Relaxed structures: In0.4375Al0.125Ga0.4375P/GaAs on GaAs(001)

Each layer is strained to the substrate's lattice, and an alloy is one quasirandom cell.

A superlattice of the two layers (Al3As24Ga33In12P24), relaxed in r2SCAN:
96
Lattice="7.9917 0 0 0 7.9917 0 0 0 33.7958" pbc="T T T"
Ga 3.978 4.019 0.637
Al 0.018 4.018 0.679
In 0.025 7.973 0.684
In 3.974 7.974 0.683
P 5.975 4 1.928
P 2.02 4.087 2.015
P 5.993 0.006 2.153
P 2.001 7.895 2.237
Ga 2.02 5.935 3.534
In 2.021 2.054 3.556
In 5.962 2.067 3.566
In 5.966 5.934 3.561
P 0.111 5.877 4.916
P 0 2.11 5.04
P 3.879 5.973 5.011
P 3.986 2.001 5.135
Ga 0.039 4.031 6.366
Ga 3.959 4.022 6.374
In 0.029 7.954 6.367
Ga 3.949 7.951 6.391
P 5.995 4.108 7.609
P 1.999 3.999 7.721
P 5.891 7.886 7.744
P 2.084 0.001 7.852
Ga 2.015 2.051 9.097
In 5.976 2.051 9.089
Ga 2.014 5.945 9.086
Al 5.974 5.945 9.074
P 3.993 5.879 10.398
P 7.99 5.894 10.36
P 0.111 2.093 10.482
P 3.884 2.109 10.519
Al 0.034 4.035 11.831
In 0.043 7.949 11.841
Ga 3.951 4.037 11.869
In 3.952 7.951 11.851
P 5.999 4.005 13.097
P 1.984 4.117 13.235
P 5.996 0.003 13.285
P 1.995 7.873 13.419
In 1.996 2.044 14.714
In 5.996 2.055 14.711
In 5.997 5.948 14.719
Ga 1.996 5.949 14.762
P 0 2.02 16.245
P 3.996 2.02 16.24
P 0.088 5.967 16.17
P 3.91 5.965 16.164
Ga 0.02 4.01 17.522
Ga 3.98 4.01 17.523
Ga 0.017 7.976 17.481
Ga 3.979 7.974 17.474
As 2 3.997 18.94
As 5.996 4.015 18.902
As 2 7.989 18.908
As 5.993 7.97 18.872
Ga 2 1.991 20.317
Ga 5.995 1.992 20.278
Ga 1.999 5.999 20.322
Ga 5.995 5.998 20.313
As 4.007 1.995 21.707
As 7.984 1.994 21.707
As 3.999 5.996 21.72
As 7.991 5.996 21.72
Ga 4 0.002 23.118
Ga 7.99 0.002 23.119
Ga 4 3.993 23.119
Ga 7.99 3.993 23.119
As 2 0.001 24.518
As 5.995 0 24.522
As 1.999 3.994 24.527
As 5.995 3.995 24.531
Ga 2 1.992 25.929
Ga 5.995 1.992 25.929
Ga 2 6 25.93
Ga 5.994 6 25.931
As 0.001 1.986 27.33
As 3.998 1.986 27.333
As -0.001 6.006 27.336
As 3.999 6.006 27.339
Ga 4.001 3.992 28.716
Ga 7.99 3.992 28.711
Ga 4 0.004 28.766
Ga 7.99 0.004 28.762
As 1.997 3.992 30.1
As 5.998 3.986 30.116
As 1.997 0.004 30.174
As 5.997 0.011 30.188
Ga 1.995 2.032 31.548
Ga 1.995 5.961 31.533
Ga 6 5.962 31.541
Ga 6 2.032 31.584
As 0.005 5.898 32.937
As 3.994 5.915 32.921
As 0.023 2.094 32.979
As 3.977 2.082 32.963
